Relaxed structures from a DFT study of interstitial Al at the Frank partial of vacancy type in Si (Fd-3m)

They can include metastable forms and reference structures, such as a clean host or a free molecule. Learned potentials proposed many of the starting structures, and made any amorphous part.

The defect in the dipole's cell (AlSi616, charge +1), relaxed in r2SCAN:
617
Lattice="21.269 -20.057 -2.2998 19.0102 20.057 1.6686 0 0 15.3992" pbc="T T T"
Si 31.861 -7.094 -0.561
Si 34.043 -6.103 -0.58
Si 34.067 -3.721 -0.596
Si 29.558 -3.297 -0.594
Si 36.281 -2.806 -0.624
Si 22.985 -13.394 -0.362
Si 23.015 -11.045 -0.367
Si 29.71 -10.621 -0.449
Si 25.244 -10.184 -0.397
Si 25.271 -7.83 -0.397
Si 20.734 -7.298 -0.359
Si 27.462 -6.855 -0.439
Si 20.729 -4.99 -0.355
Si 27.478 -4.492 -0.413
Si 22.932 -4.217 -0.364
Si 18.602 -1.135 -0.369
Si 18.423 -17.281 -0.339
Si 20.698 -16.529 -0.348
Si 20.729 -14.179 -0.34
Si 16.178 -13.314 -0.299
Si 16.193 -10.95 -0.291
Si 18.476 -10.338 -0.328
Si 18.494 -8.019 -0.337
Si 14.018 -6.865 -0.29
Si 14.036 -4.534 -0.328
Si 16.343 -4.165 -0.345
Si 22.764 -1.934 -0.296
Si 11.753 -9.686 -0.183
Si 11.727 -7.303 -0.158
Si 24.874 -1.103 -0.217
Si 7.347 -6.033 -0.077
Si 24.877 1.168 -0.121
Si 7.384 -3.621 -0.041
Si 9.656 -2.878 -0.046
Si 2.811 -0.383 0.041
Si 27.165 1.408 0.044
Si 7.308 0.439 0.13
Si 9.544 -0.347 0.243
Si 30.731 0.334 1.018
Si 32.962 -0.45 1.181
Si 30.742 -3.953 1.329
Si 32.908 -2.898 1.296
Si 13.183 -1.362 1.275
Si 39.695 -0.384 1.302
Si 37.449 0.39 1.276
Si 30.726 -6.372 1.372
Si 15.462 -1.139 1.43
Si 30.604 2.948 1.369
Si 32.878 3.667 1.372
Si 32.911 6.093 1.415
Si 26.361 -13.269 1.535
Si 26.389 -10.895 1.523
Si 28.573 -9.905 1.482
Si 28.61 -7.52 1.477
Si 24.116 -7.15 1.535
Si 26.302 -3.877 1.529
Si 15.444 1.124 1.524
Si 21.848 -17.291 1.576
Si 24.108 -16.494 1.568
Si 17.306 -14.125 1.617
Si 24.131 -14.133 1.56
Si 19.585 -13.426 1.59
Si 19.613 -11.087 1.591
Si 21.868 -10.322 1.563
Si 15.102 -10.088 1.642
Si 21.889 -7.99 1.562
Si 15.101 -7.743 1.627
Si 17.392 -7.241 1.591
Si 17.415 -4.943 1.58
Si 24.114 -4.821 1.553
Si 19.635 -4.228 1.573
Si 12.963 -3.647 1.595
Si 19.613 -1.923 1.563
Si 21.756 -1.15 1.626
Si 17.554 1.945 1.599
Si 26.249 6.93 1.628
Si 28.515 7.476 1.569
Si 28.497 9.833 1.562
Si 24.07 10.991 1.623
Si 24.086 13.352 1.628
Si 12.827 -10.633 1.718
Si 26.082 -1.582 1.705
Si 21.718 1.15 1.674
Si 17.358 4.221 1.678
Si 23.932 4.198 1.674
Si 12.773 4.407 1.737
Si 26.228 4.59 1.671
Si 19.555 5.004 1.672
Si 19.543 7.31 1.677
Si 14.989 7.791 1.712
Si 21.778 8.044 1.662
Si 15.021 10.149 1.713
Si 21.792 10.362 1.653
Si 17.245 11.033 1.685
Si 17.276 13.386 1.68
Si 19.529 14.184 1.661
Si 19.557 16.534 1.667
Si 21.829 17.292 1.66
Si 8.4 -6.958 1.841
Si 10.651 -6.353 1.792
Si 10.659 -3.938 1.838
Si 23.861 1.923 1.783
Si 12.799 6.782 1.751
Si 10.563 10.564 1.764
Si 3.969 -3.548 1.911
Si 6.238 -2.791 1.899
Si 3.984 2.797 1.943
Si 10.689 3.137 1.93
Si 6.222 3.652 1.933
Si 6.232 6.043 1.908
Si 8.413 7.036 1.875
Si 6.187 -0.383 2.029
Si 27.695 0.125 2.021
Si 3.949 0.407 1.978
Si 10.567 0.677 2.225
Si 29.733 -0.685 2.916
Si 12.611 -0.115 3.143
Si 34.072 0.396 3.134
Si 34.044 -3.671 3.23
Si 29.588 -3.163 3.223
Si 36.275 -2.799 3.222
Si 36.308 -0.402 3.186
Si 31.866 -7.091 3.292
Si 34.036 -6.07 3.257
Si 34.016 2.815 3.276
Si 36.287 3.566 3.263
Si 29.711 -10.618 3.4
Si 27.474 -6.813 3.409
Si 27.506 -4.434 3.425
Si 16.457 -1.902 3.375
Si 14.238 1.578 3.445
Si 29.611 3.992 3.356
Si 29.61 6.423 3.407
Si 31.857 7.034 3.359
Si 18.423 -17.282 3.514
Si 20.698 -16.528 3.504
Si 20.729 -14.178 3.51
Si 22.986 -13.39 3.488
Si 23.018 -11.039 3.483
Si 18.471 -10.344 3.521
Si 25.248 -10.171 3.452
Si 18.489 -8.025 3.512
Si 25.282 -7.812 3.451
Si 20.728 -7.304 3.49
Si 20.721 -4.997 3.495
Si 14.031 -4.542 3.52
Si 16.338 -4.17 3.504
Si 22.921 -4.224 3.485
Si 18.6 -1.139 3.478
Si 18.558 1.16 3.529
Si 25.161 10.132 3.542
Si 27.424 10.724 3.494
Si 16.173 -13.322 3.551
Si 16.188 -10.958 3.558
Si 14.012 -6.875 3.557
Si 22.756 -1.943 3.554
Si 24.864 -1.121 3.622
Si 20.7 1.934 3.592
Si 27.312 3.681 3.584
Si 13.976 3.858 3.636
Si 20.646 4.239 3.594
Si 16.163 4.81 3.613
Si 22.858 4.966 3.598
Si 16.158 7.135 3.629
Si 22.877 7.266 3.585
Si 25.161 7.785 3.558
Si 18.38 7.99 3.606
Si 18.398 10.322 3.605
Si 13.883 10.857 3.648
Si 20.648 11.1 3.581
Si 13.914 13.228 3.64
Si 20.675 13.438 3.582
Si 16.132 14.124 3.609
Si 22.95 14.147 3.56
Si 16.155 16.488 3.602
Si 18.409 17.295 3.595
Si 11.75 -9.703 3.661
Si 11.722 -7.315 3.689
Si 24.846 1.145 3.729
Si 11.664 7.471 3.688
Si 11.702 9.857 3.683
Si 7.343 -6.018 3.771
Si 7.382 -3.612 3.808
Si 9.656 -2.876 3.803
Si 9.544 3.881 3.849
Si 9.556 6.307 3.799
Si 2.811 -0.381 3.892
Si 0.562 0.39 3.867
Si 27.122 1.384 3.886
Si 7.359 2.871 3.862
Si 7.308 0.439 3.979
Si 9.545 -0.347 4.092
Si 30.735 0.354 4.913
Si 32.964 -0.44 5.036
Si 13.185 -1.363 5.123
Si 37.442 0.389 5.126
Si 30.72 -6.348 5.208
Si 30.733 -3.913 5.153
Si 32.909 -2.883 5.152
Si 39.692 -0.383 5.152
Si 30.608 2.907 5.237
Si 32.875 3.653 5.222
Si 28.572 -9.899 5.328
Si 28.611 -7.51 5.319
Si 15.463 -1.14 5.28
Si 32.908 6.077 5.264
Si 21.847 -17.291 5.427
Si 24.108 -16.493 5.418
Si 24.131 -14.132 5.409
Si 19.583 -13.427 5.44
Si 26.361 -13.266 5.384
Si 19.612 -11.088 5.44
Si 26.389 -10.891 5.37
Si 21.867 -10.323 5.412
Si 21.888 -7.99 5.41
Si 17.389 -7.243 5.44
Si 24.116 -7.149 5.383
Si 17.411 -4.946 5.429
Si 24.116 -4.822 5.397
Si 19.629 -4.23 5.422
Si 26.306 -3.875 5.371
Si 12.963 -3.647 5.443
Si 19.607 -1.925 5.412
Si 15.445 1.124 5.377
Si 28.542 7.369 5.355
Si 28.51 9.763 5.38
Si 17.304 -14.127 5.468
Si 15.099 -10.091 5.491
Si 15.099 -7.746 5.476
Si 21.749 -1.154 5.472
Si 21.707 1.146 5.529
Si 17.556 1.943 5.454
Si 17.357 4.219 5.528
Si 23.944 4.184 5.516
Si 26.246 4.572 5.508
Si 19.553 5.002 5.521
Si 26.257 6.909 5.472
Si 19.541 7.309 5.527
Si 21.775 8.044 5.51
Si 21.79 10.362 5.502
Si 17.247 11.033 5.534
Si 24.067 10.99 5.471
Si 17.278 13.386 5.53
Si 24.085 13.353 5.477
Si 19.53 14.185 5.512
Si 19.558 16.535 5.517
Si 21.829 17.293 5.511
Si 12.825 -10.637 5.567
Si 10.651 -6.354 5.638
Si 26.067 -1.586 5.552
Si 23.848 1.912 5.634
Si 12.774 4.403 5.585
Si 12.802 6.776 5.597
Si 14.991 7.787 5.563
Si 15.025 10.144 5.564
Si 10.566 10.566 5.615
Si 8.4 -6.962 5.67
Si 10.659 -3.939 5.686
Si 8.414 7.037 5.724
Si 3.97 -3.547 5.76
Si 6.238 -2.791 5.751
Si 3.95 0.407 5.828
Si 3.984 2.798 5.793
Si 10.69 3.134 5.779
Si 6.222 3.653 5.783
Si 6.233 6.045 5.757
Si 6.188 -0.383 5.879
Si 27.687 0.111 5.859
Si 10.566 0.674 6.074
Si 29.72 -0.705 6.774
Si 36.307 -0.404 7.041
Si 12.61 -0.118 6.992
Si 34.068 0.392 6.994
Si 31.875 -7.108 7.112
Si 34.038 -6.074 7.101
Si 34.047 -3.675 7.077
Si 29.589 -3.183 7.074
Si 36.277 -2.8 7.073
Si 34.011 2.81 7.132
Si 36.283 3.564 7.117
Si 29.712 -10.623 7.241
Si 16.458 -1.899 7.226
Si 29.613 3.978 7.221
Si 31.856 7.029 7.206
Si 22.987 -13.391 7.337
Si 23.018 -11.039 7.331
Si 25.248 -10.173 7.3
Si 25.281 -7.814 7.298
Si 20.728 -7.305 7.338
Si 27.474 -6.819 7.256
Si 20.719 -4.998 7.342
Si 27.504 -4.442 7.268
Si 22.918 -4.227 7.329
Si 18.601 -1.137 7.33
Si 14.233 1.578 7.295
Si 29.611 6.412 7.255
Si 27.425 10.718 7.301
Si 18.419 -17.281 7.369
Si 20.696 -16.528 7.356
Si 20.73 -14.177 7.359
Si 16.172 -13.321 7.402
Si 16.188 -10.956 7.408
Si 18.471 -10.343 7.37
Si 18.488 -8.025 7.361
Si 14.016 -6.868 7.405
Si 14.034 -4.536 7.37
Si 16.341 -4.166 7.354
Si 22.745 -1.947 7.401
Si 18.561 1.161 7.386
Si 20.705 1.935 7.45
Si 27.314 3.666 7.434
Si 20.649 4.24 7.441
Si 22.862 4.966 7.434
Si 22.88 7.265 7.429
Si 25.164 7.784 7.396
Si 25.162 10.131 7.385
Si 20.648 11.1 7.431
Si 20.676 13.438 7.432
Si 22.95 14.147 7.409
Si 16.151 16.491 7.448
Si 18.406 17.296 7.443
Si 11.751 -9.691 7.506
Si 11.725 -7.307 7.537
Si 24.851 -1.127 7.468
Si 13.974 3.858 7.487
Si 16.163 4.807 7.463
Si 16.159 7.132 7.479
Si 11.668 7.463 7.533
Si 18.38 7.989 7.456
Si 11.71 9.845 7.524
Si 18.399 10.322 7.455
Si 13.881 10.865 7.49
Si 13.911 13.243 7.476
Si 16.133 14.127 7.456
Si 7.348 -6.034 7.616
Si 24.847 1.14 7.578
Si 9.557 6.304 7.646
Si 7.384 -3.622 7.657
Si 9.657 -2.879 7.652
Si 2.812 -0.382 7.74
Si 0.565 0.39 7.714
Si 27.126 1.366 7.73
Si 7.36 2.87 7.711
Si 9.545 3.879 7.697
Si 7.308 0.438 7.829
Si 9.544 -0.349 7.942
Si 30.708 0.294 8.779
Si 32.956 -0.462 8.888
Si 30.74 -6.405 9.035
Si 30.757 -4 8.966
Si 32.908 -2.912 9.005
Si 13.184 -1.363 8.974
Si 39.7 -0.385 8.999
Si 37.455 0.391 8.971
Si 15.462 -1.139 9.131
Si 30.596 2.919 9.129
Si 32.868 3.653 9.078
Si 32.905 6.082 9.116
Si 26.361 -13.271 9.232
Si 26.388 -10.899 9.218
Si 28.573 -9.913 9.172
Si 28.612 -7.531 9.161
Si 24.114 -7.155 9.23
Si 24.107 -4.827 9.242
Si 26.296 -3.895 9.214
Si 15.439 1.124 9.227
Si 28.521 7.455 9.154
Si 28.497 9.818 9.203
Si 21.85 -17.292 9.275
Si 24.109 -16.495 9.267
Si 17.304 -14.122 9.319
Si 24.13 -14.135 9.258
Si 19.584 -13.427 9.289
Si 19.613 -11.087 9.289
Si 21.867 -10.324 9.261
Si 15.11 -10.071 9.338
Si 21.887 -7.991 9.258
Si 15.106 -7.73 9.325
Si 17.397 -7.233 9.29
Si 17.419 -4.937 9.28
Si 19.638 -4.224 9.273
Si 12.963 -3.648 9.294
Si 19.611 -1.919 9.265
Si 21.754 -1.147 9.323
Si 17.548 1.944 9.304
Si 26.238 4.587 9.34
Si 26.255 6.929 9.318
Si 21.793 10.362 9.35
Si 24.071 10.991 9.317
Si 24.086 13.352 9.325
Si 12.835 -10.61 9.415
Si 26.056 -1.604 9.391
Si 21.723 1.152 9.388
Si 17.358 4.221 9.379
Si 23.94 4.201 9.362
Si 12.773 4.405 9.436
Si 19.556 5.004 9.369
Si 12.801 6.779 9.449
Si 19.543 7.31 9.376
Si 14.99 7.788 9.409
Si 21.779 8.043 9.356
Si 15.024 10.146 9.407
Si 10.57 10.554 9.448
Si 17.246 11.033 9.383
Si 17.278 13.386 9.377
Si 19.53 14.184 9.36
Si 19.558 16.534 9.365
Si 21.829 17.292 9.359
Si 8.403 -6.967 9.527
Si 10.652 -6.353 9.488
Si 10.658 -3.938 9.536
Si 23.871 1.927 9.485
Si 3.97 -3.549 9.609
Si 6.239 -2.795 9.599
Si 3.985 2.797 9.642
Si 10.69 3.135 9.629
Si 6.223 3.652 9.632
Si 6.233 6.043 9.605
Si 8.414 7.034 9.57
Si 6.188 -0.386 9.728
Si 27.702 0.065 9.699
Si 3.95 0.405 9.677
Si 10.565 0.675 9.924
Si 29.678 -1 10.498
Si 12.608 -0.118 10.842
Si 34.084 0.381 10.828
Si 34.044 -6.103 10.944
Si 34.067 -3.719 10.91
Si 29.555 -3.368 10.866
Si 36.282 -2.806 10.919
Si 36.322 -0.407 10.879
Si 31.865 -7.099 10.98
Si 33.994 2.811 10.99
Si 36.273 3.564 10.974
Si 29.571 4.228 10.995
Si 29.709 -10.622 11.095
Si 25.24 -10.192 11.15
Si 25.266 -7.841 11.147
Si 27.457 -6.877 11.102
Si 27.466 -4.523 11.105
Si 16.458 -1.898 11.077
Si 14.23 1.579 11.147
Si 29.583 6.583 11.054
Si 31.865 7.064 11.051
Si 18.424 -17.286 11.214
Si 20.698 -16.531 11.203
Si 20.727 -14.182 11.209
Si 22.983 -13.398 11.187
Si 23.011 -11.049 11.181
Si 18.488 -10.322 11.22
Si 18.502 -8.006 11.211
Si 20.741 -7.289 11.189
Si 20.733 -4.982 11.194
Si 14.035 -4.535 11.221
Si 16.342 -4.165 11.204
Si 22.937 -4.21 11.182
Si 18.601 -1.136 11.182
Si 18.555 1.163 11.233
Si 25.164 7.793 11.247
Si 25.162 10.137 11.235
Si 27.429 10.711 11.164
Si 16.201 -13.274 11.251
Si 16.207 -10.919 11.258
Si 14.017 -6.866 11.257
Si 22.759 -1.926 11.254
Si 24.874 -1.103 11.312
Si 20.698 1.939 11.295
Si 27.309 3.739 11.286
Si 13.974 3.86 11.337
Si 20.649 4.244 11.291
Si 16.162 4.811 11.312
Si 22.863 4.972 11.287
Si 16.157 7.137 11.328
Si 22.88 7.271 11.28
Si 18.38 7.991 11.305
Si 18.398 10.323 11.304
Si 13.883 10.857 11.335
Si 20.649 11.099 11.28
Si 13.914 13.229 11.317
Si 20.676 13.438 11.281
Si 16.133 14.123 11.304
Si 22.951 14.146 11.258
Si 16.156 16.487 11.295
Si 18.409 17.295 11.292
Si 11.754 -9.688 11.36
Si 11.726 -7.304 11.389
Si 24.877 1.169 11.442
Si 11.664 7.471 11.385
Si 11.703 9.856 11.376
Si 7.348 -6.033 11.469
Si 7.384 -3.622 11.507
Si 9.656 -2.879 11.503
Si 9.544 3.881 11.547
Si 9.555 6.307 11.495
Si 2.812 -0.383 11.591
Si 0.564 0.388 11.566
Si 27.197 1.38 11.551
Si 7.36 2.87 11.56
Si 7.307 0.437 11.679
Si 9.544 -0.348 11.792
Si 30.828 -0.391 12.466
Si 33.108 -0.595 12.727
Al 29.563 1.568 12.69
Si 13.183 -1.363 12.824
Si 37.447 0.385 12.825
Si 30.722 -6.375 12.91
Si 30.729 -3.955 12.854
Si 32.967 -2.996 12.856
Si 39.695 -0.386 12.851
Si 32.91 3.743 12.935
Si 28.572 -9.913 13.029
Si 28.608 -7.531 13.021
Si 15.461 -1.139 12.981
Si 30.55 3.674 13.047
Si 32.942 6.148 12.967
Si 21.85 -17.293 13.125
Si 24.109 -16.496 13.117
Si 24.13 -14.135 13.109
Si 19.586 -13.426 13.139
Si 26.361 -13.272 13.084
Si 19.614 -11.085 13.14
Si 26.387 -10.899 13.071
Si 21.868 -10.324 13.112
Si 21.888 -7.991 13.11
Si 17.401 -7.23 13.14
Si 24.116 -7.159 13.083
Si 17.422 -4.935 13.13
Si 24.113 -4.83 13.098
Si 19.641 -4.221 13.123
Si 26.315 -3.917 13.069
Si 12.963 -3.647 13.145
Si 19.616 -1.917 13.115
Si 15.439 1.125 13.077
Si 28.53 7.436 13.063
Si 28.504 9.805 13.08
Si 17.307 -14.12 13.166
Si 15.114 -10.066 13.194
Si 15.11 -7.726 13.178
Si 26.031 -1.632 13.244
Si 21.759 -1.144 13.178
Si 21.727 1.156 13.22
Si 17.548 1.946 13.153
Si 17.358 4.223 13.228
Si 23.936 4.21 13.218
Si 26.233 4.604 13.214
Si 19.555 5.006 13.22
Si 26.253 6.941 13.171
Si 19.543 7.312 13.226
Si 21.778 8.045 13.208
Si 21.792 10.363 13.201
Si 17.246 11.033 13.233
Si 24.071 10.991 13.17
Si 17.277 13.385 13.228
Si 24.087 13.352 13.176
Si 19.529 14.183 13.21
Si 19.558 16.533 13.216
Si 21.83 17.291 13.21
Si 12.84 -10.601 13.27
Si 10.652 -6.353 13.34
Si 23.872 1.937 13.341
Si 12.772 4.408 13.286
Si 12.799 6.782 13.299
Si 14.989 7.791 13.261
Si 15.022 10.149 13.259
Si 10.565 10.561 13.31
Si 8.402 -6.965 13.381
Si 10.658 -3.938 13.387
Si 6.239 -2.795 13.449
Si 8.413 7.035 13.422
Si 3.97 -3.549 13.46
Si 3.95 0.405 13.528
Si 3.985 2.796 13.492
Si 10.689 3.137 13.479
Si 6.222 3.652 13.482
Si 6.232 6.043 13.455
Si 6.189 -0.386 13.579
Si 27.674 0.029 13.641
Si 10.564 0.676 13.774
Si 29.727 -0.877 14.47
Si 36.312 -0.407 14.74
Si 12.607 -0.117 14.692
Si 34.074 0.387 14.687
Si 34.007 2.817 14.825
Si 36.282 3.567 14.81
Si 16.459 -1.898 14.925
Si 31.867 7.075 14.917
Si 14.23 1.579 14.996
Si 29.582 6.614 15.04
Si 27.428 10.714 15.027
Si 18.563 1.164 15.077
Si 20.708 1.938 15.139
Si 27.299 3.725 15.144
Si 20.648 4.244 15.142
Si 29.554 4.275 15.066
Si 22.86 4.974 15.146
Si 22.879 7.272 15.132
Si 25.163 7.793 15.105
Si 25.162 10.137 15.089
Si 20.649 11.099 15.131
Si 20.676 13.438 15.132
Si 22.951 14.146 15.109
Si 16.154 16.488 15.148
Si 18.408 17.294 15.143
Si 13.974 3.861 15.187
Si 16.162 4.812 15.163
Si 16.157 7.137 15.178
Si 11.664 7.471 15.237
Si 18.38 7.991 15.156
Si 11.702 9.856 15.231
Si 18.398 10.323 15.154
Si 13.881 10.861 15.191
Si 13.91 13.235 15.179
Si 16.131 14.123 15.156
Si 9.555 6.308 15.347
Si 0.563 0.388 15.415
Si 7.36 2.871 15.411
Si 9.544 3.882 15.398
